Relaxed structures from a DFT study of these cases:
- HCOOH adsorbed on amorphous Si3N4 with 4.3 NH2 and 4.3 NH per nm²
- the reaction HCOOH → O2CH* + H* (by O-H scission, opening one of the surface's Si-N bonds) on amorphous Si3N4 with 4.3 NH2 and 4.3 NH per nm²
- the reaction NH2* + HCOOH → O2CH* + NH3 on amorphous Si3N4 with 4.3 NH2 and 4.3 NH per nm²

They can include metastable forms and reference structures, such as a clean host or a free molecule. Learned potentials proposed many of the starting structures, and made any amorphous part.

A slab (CH27N45O2Si31), relaxed in r2SCAN+rVV10 with the first 39 atoms held:
106
Lattice="10.7284 0 0 0.5929 10.8538 0 0 0 27.5" pbc="T T F"
H 2.188 4.547 6
H 5.754 2.33 6.18
H 10.494 4.261 6.169
H 3.997 7.335 6.398
H 6.981 8.052 6.417
H 3.483 2.948 6.589
H 6.258 10.457 6.727
H 5.228 4.859 6.786
Si 1.007 4.577 6.898
H 1.956 8.568 7.009
H 10.335 1.802 7.178
N 3.734 6.919 7.282
Si 5.192 1.868 7.478
N 3.711 2.662 7.536
N 8.811 6.255 7.483
H 2.967 10.382 7.474
N 5.474 0.144 7.553
H 8.732 0.884 7.605
H 11.187 8.916 7.608
N 0.959 6.191 7.706
Si 7.428 7.49 7.714
N 8.138 0.096 7.828
Si 4.791 5.75 7.882
Si 2.231 7.385 7.867
N 10.335 8.554 8.019
N 1.193 3.546 8.275
Si 10.277 6.88 8.401
N 3.258 10.443 8.433
Si 10.619 2.415 8.501
N 6.178 6.616 8.522
Si 6.697 0.455 8.707
N 6.376 2.136 8.839
Si 2.889 3.427 8.774
Si 9.291 9.658 8.783
Si 8.696 4.95 8.914
N 7.897 8.588 8.904
N 9.094 3.269 8.985
N 3.942 4.813 9.137
N 2.371 7.853 9.543
Si 2.261 0.794 9.618
N 0.537 1.132 9.56
Si 3.487 9.259 9.63
Si 7.498 3.032 9.839
N 9.794 5.971 9.782
N 7.273 4.743 9.887
N 3.069 2.265 10.006
N 4.98 8.623 9.997
Si 6.637 8.92 10.039
Si 6.426 6.202 10.216
N 9.643 10.506 10.315
N 7.102 10.533 10.352
Si 3.926 5.09 10.826
N 3.43 10.559 10.809
Si 10.522 0.253 10.891
Si 1.971 7.058 11.1
N 7.028 7.597 11.108
N 5.016 6.278 11.247
N 2.301 5.334 11.277
Si 10.032 5.743 11.434
N 7.794 2.477 11.461
Si 8.425 10.309 11.516
Si 3.654 2.448 11.63
N 4.632 3.789 11.611
Si 4.714 7.94 11.618
N 0.967 9.672 11.61
N 10.525 4.11 11.772
N 0.389 7.036 11.761
N 3.042 7.985 12.135
N 4.743 1.27 12.245
N 10.483 1.352 12.262
Si 9.442 2.782 12.264
Si 4.383 10.705 12.266
Si 1.434 4.25 12.377
Si 10.649 8.559 12.426
N 8.978 8.843 12.369
Si 6.463 1.763 12.541
H 5.108 4.003 12.483
N 8.716 6.007 12.494
Si 7.928 7.502 12.548
N 2.214 2.698 12.6
N 5.243 9.274 12.6
Si 2.151 9.351 12.834
N 7.332 0.333 12.882
Si 1.271 1.375 13.192
H 8.582 5.317 13.223
N 2.93 10.83 13.31
H 5.84 9.15 13.41
H 7.691 0.072 13.788
N 6.246 2.873 13.825
N 9.095 3.239 13.905
N 0.878 8.788 13.869
N 1.325 4.877 13.988
N 7.067 7.638 14.042
H 1.152 5.871 14.062
H 7.057 3.368 14.176
H 9.904 3.717 14.299
H 6.514 6.85 14.353
H 8.862 2.462 14.514
H 5.563 2.655 14.534
H 2.077 4.613 14.61
H 0.968 8.153 14.646
O 0.928 1.73 14.808
H 7.605 8.002 14.816
O 9.752 0.656 15.401
C 10.79 1.205 15.666
H 0.406 1.368 16.699

A slab (CH27N45O2Si31), relaxed in r2SCAN+rVV10 with the first 39 atoms held:
106
Lattice="10.7284 0 0 0.5929 10.8538 0 0 0 27.5" pbc="T T F"
H 2.188 4.547 6
H 5.754 2.33 6.18
H 10.494 4.26 6.169
H 3.997 7.335 6.398
H 6.981 8.052 6.418
H 3.483 2.948 6.589
H 6.258 10.457 6.727
H 5.228 4.858 6.786
Si 1.007 4.578 6.898
H 1.956 8.568 7.009
H 10.335 1.802 7.178
N 3.734 6.919 7.282
Si 5.192 1.868 7.478
N 3.711 2.662 7.536
N 8.811 6.255 7.483
H 2.967 10.382 7.474
N 5.474 0.144 7.553
H 8.732 0.884 7.606
H 11.187 8.916 7.608
N 0.959 6.191 7.706
Si 7.428 7.49 7.714
N 8.138 0.096 7.828
Si 4.791 5.75 7.882
Si 2.231 7.385 7.867
N 10.335 8.554 8.019
N 1.193 3.546 8.275
Si 10.277 6.88 8.401
N 3.258 10.443 8.433
Si 10.619 2.415 8.501
N 6.178 6.616 8.522
Si 6.696 0.455 8.708
N 6.376 2.136 8.839
Si 2.89 3.427 8.774
Si 9.291 9.658 8.783
Si 8.696 4.95 8.914
N 7.897 8.588 8.904
N 9.094 3.269 8.985
N 3.942 4.813 9.137
N 2.371 7.853 9.543
Si 2.264 0.795 9.615
N 0.541 1.137 9.563
Si 3.485 9.261 9.63
Si 7.498 3.028 9.842
N 9.797 5.968 9.784
N 7.274 4.74 9.893
N 3.084 2.259 9.993
N 4.979 8.628 10
Si 6.638 8.917 10.039
Si 6.423 6.199 10.216
N 7.103 10.53 10.345
N 9.644 10.521 10.316
Si 3.92 5.095 10.824
N 3.426 10.56 10.809
Si 10.527 0.261 10.896
Si 1.962 7.063 11.102
N 7.034 7.59 11.099
N 5.011 6.284 11.247
N 2.294 5.339 11.273
Si 10.027 5.745 11.441
N 7.795 2.461 11.464
Si 8.423 10.336 11.512
Si 3.664 2.449 11.616
N 4.638 3.794 11.601
Si 4.702 7.944 11.615
N 0.962 9.673 11.607
N 10.514 4.112 11.797
N 11.107 7.045 11.763
N 3.034 7.989 12.143
N 4.746 1.269 12.237
N 10.495 1.351 12.274
Si 9.439 2.769 12.282
Si 4.382 10.708 12.264
Si 1.434 4.246 12.373
Si 10.634 8.57 12.425
N 8.957 8.859 12.373
H 5.104 4.009 12.479
N 8.72 6.02 12.51
Si 7.915 7.508 12.545
Si 6.456 1.775 12.556
N 2.216 2.699 12.555
N 5.258 9.277 12.59
Si 2.141 9.358 12.837
N 7.391 0.387 12.899
Si 1.296 1.384 13.186
H 8.564 5.32 13.225
N 2.935 10.828 13.312
H 5.754 9.115 13.46
H 7.891 10.685 13.737
N 6.199 2.875 13.839
N 9.074 3.202 13.925
N 0.859 8.805 13.872
N 1.36 4.843 13.997
N 7.035 7.632 14.037
H 1.124 5.822 14.095
H 6.985 3.365 14.241
H 9.891 3.644 14.342
H 6.432 6.855 14.281
H 8.828 2.412 14.512
H 5.433 2.707 14.476
H 2.172 4.631 14.564
H 0.958 8.155 14.637
O 0.803 1.712 14.77
H 7.612 7.854 14.839
O 2.811 2.326 15.619
C 1.637 2.09 15.737
H 1.098 2.169 16.694

A slab (CH30N46O2Si31), relaxed in r2SCAN+rVV10 with the first 39 atoms held:
110
Lattice="10.7284 0 0 0.5929 10.8538 0 0 0 27.5" pbc="T T F"
H 2.188 4.547 6
H 5.754 2.33 6.18
H 10.494 4.26 6.169
H 3.997 7.335 6.398
H 6.981 8.052 6.418
H 3.483 2.948 6.589
H 6.258 10.457 6.727
H 5.228 4.858 6.786
Si 1.007 4.578 6.898
H 1.956 8.568 7.009
H 10.335 1.802 7.178
N 3.734 6.919 7.282
Si 5.192 1.868 7.478
N 3.711 2.662 7.536
N 8.811 6.255 7.483
H 2.967 10.382 7.474
N 5.474 0.144 7.553
H 8.732 0.884 7.606
H 11.187 8.916 7.608
N 0.959 6.191 7.706
Si 7.428 7.49 7.714
N 8.138 0.096 7.828
Si 4.791 5.75 7.882
Si 2.231 7.385 7.867
N 10.335 8.554 8.019
N 1.193 3.546 8.276
Si 10.277 6.88 8.401
N 3.258 10.443 8.433
Si 10.619 2.415 8.501
N 6.178 6.616 8.522
Si 6.696 0.455 8.708
N 6.376 2.136 8.84
Si 2.89 3.427 8.774
Si 9.291 9.658 8.783
Si 8.696 4.95 8.914
N 7.897 8.588 8.904
N 9.094 3.269 8.985
N 3.942 4.813 9.137
N 2.371 7.853 9.543
Si 2.265 0.794 9.617
N 0.546 1.143 9.562
Si 3.488 9.261 9.629
Si 7.493 3.03 9.841
N 9.799 5.964 9.789
N 7.275 4.744 9.893
N 3.082 2.261 9.995
N 4.981 8.624 9.997
Si 6.639 8.92 10.041
Si 6.428 6.205 10.222
N 7.103 10.533 10.339
N 9.648 10.538 10.304
Si 3.928 5.093 10.82
N 3.429 10.557 10.809
Si 10.528 0.271 10.893
Si 1.965 7.074 11.1
N 7.02 7.601 11.119
N 5.011 6.281 11.249
N 2.305 5.346 11.283
N 7.779 2.461 11.46
Si 10.016 5.751 11.453
Si 8.429 10.345 11.498
Si 3.663 2.444 11.616
N 4.644 3.788 11.594
Si 4.716 7.945 11.619
N 0.972 9.678 11.592
N 10.508 4.111 11.823
N 0.384 7.046 11.764
N 3.037 7.989 12.145
N 4.738 1.263 12.236
N 10.48 1.356 12.27
Si 9.409 2.763 12.285
Si 1.439 4.239 12.331
N 8.975 8.87 12.33
Si 4.375 10.704 12.271
Si 10.64 8.581 12.406
H 5.098 4.019 12.471
N 8.707 6.029 12.516
Si 6.445 1.77 12.557
N 2.222 2.707 12.564
Si 7.925 7.533 12.565
N 5.245 9.275 12.604
Si 2.144 9.374 12.831
N 7.379 0.38 12.887
Si 1.267 1.409 13.222
H 8.588 5.34 13.254
N 2.931 10.842 13.313
H 5.812 9.112 13.433
H 7.893 10.688 13.731
N 6.188 2.8 13.885
N 8.986 3.206 13.903
N 1.513 4.995 13.94
H 1.252 5.977 13.9
N 0.854 8.826 13.863
N 7.129 7.759 14.072
H 6.762 3.58 14.159
H 5.29 2.824 14.342
H 8.367 2.566 14.386
H 4.16 6.431 14.442
H 9.829 3.268 14.466
H 2.869 4.742 14.547
H 6.666 6.964 14.521
H 0.905 4.53 14.609
H 0.935 8.201 14.65
N 0.801 1.911 14.814
H 7.713 8.221 14.757
C 4.617 5.523 14.884
O 3.813 4.5 14.977
H 0.094 1.321 15.237
O 5.782 5.497 15.233
H 1.591 1.95 15.45

A slab (H28N46Si31), relaxed in r2SCAN+rVV10 with the first 39 atoms held:
105
Lattice="10.7284 0 0 0.5929 10.8538 0 0 0 27.5" pbc="T T F"
H 2.188 4.547 6
H 5.754 2.33 6.18
H 10.494 4.26 6.169
H 3.997 7.335 6.398
H 6.981 8.052 6.418
H 3.483 2.948 6.589
H 6.258 10.457 6.727
H 5.228 4.858 6.786
Si 1.007 4.578 6.898
H 1.956 8.568 7.009
H 10.335 1.802 7.178
N 3.734 6.919 7.282
Si 5.192 1.868 7.478
N 3.711 2.662 7.536
N 8.811 6.255 7.483
H 2.967 10.382 7.474
N 5.474 0.144 7.553
H 8.732 0.884 7.606
H 11.187 8.916 7.608
N 0.959 6.191 7.706
Si 7.428 7.49 7.714
N 8.138 0.096 7.828
Si 4.791 5.75 7.882
Si 2.231 7.385 7.867
N 10.335 8.554 8.019
N 1.193 3.546 8.276
Si 10.277 6.88 8.401
N 3.258 10.443 8.433
Si 10.619 2.415 8.501
N 6.178 6.616 8.522
Si 6.696 0.455 8.708
N 6.376 2.136 8.84
Si 2.89 3.427 8.774
Si 9.291 9.658 8.783
Si 8.696 4.95 8.914
N 7.897 8.588 8.904
N 9.094 3.269 8.985
N 3.942 4.813 9.137
N 2.371 7.853 9.543
Si 2.26 0.794 9.616
N 0.537 1.136 9.562
Si 3.485 9.261 9.629
Si 7.496 3.029 9.838
N 9.804 5.959 9.787
N 7.273 4.74 9.89
N 3.077 2.26 9.996
N 4.979 8.626 10.002
Si 6.639 8.916 10.04
Si 6.424 6.199 10.215
N 7.1 10.53 10.345
N 9.643 10.517 10.317
Si 3.916 5.101 10.822
N 3.424 10.559 10.808
Si 10.522 0.267 10.898
Si 1.961 7.071 11.101
N 7.042 7.586 11.094
N 5.012 6.285 11.248
N 2.291 5.349 11.267
Si 10.04 5.741 11.449
N 7.788 2.461 11.458
Si 8.421 10.337 11.512
Si 3.653 2.448 11.62
N 4.631 3.794 11.594
Si 4.696 7.945 11.617
N 0.961 9.682 11.613
N 10.533 4.113 11.832
N 11.106 7.057 11.759
N 3.031 7.995 12.143
N 4.74 1.27 12.238
N 10.479 1.356 12.27
Si 9.434 2.776 12.274
Si 4.377 10.707 12.262
Si 1.47 4.264 12.398
Si 10.632 8.577 12.425
N 8.953 8.863 12.381
Si 6.448 1.776 12.542
H 5.081 4.032 12.47
N 8.725 6.017 12.509
Si 7.918 7.502 12.542
N 2.224 2.695 12.58
N 5.264 9.278 12.586
Si 2.141 9.369 12.84
N 7.385 0.393 12.899
Si 1.268 1.4 13.224
H 8.59 5.318 13.231
N 2.942 10.832 13.317
H 5.745 9.114 13.464
H 7.843 10.673 13.72
N 6.196 2.849 13.849
N 9.002 3.208 13.906
N 0.856 8.815 13.878
N 1.621 4.982 13.955
N 7.029 7.618 14.034
H 1.305 5.936 14.062
H 6.899 3.489 14.182
H 6.41 6.844 14.249
H 8.554 2.453 14.414
H 5.338 2.833 14.373
H 9.849 3.434 14.419
H 0.961 8.152 14.631
N 0.782 1.837 14.83
H 1.361 4.415 14.75
H 7.613 7.791 14.841
H 10.728 1.292 15.172
H 1.538 1.736 15.497
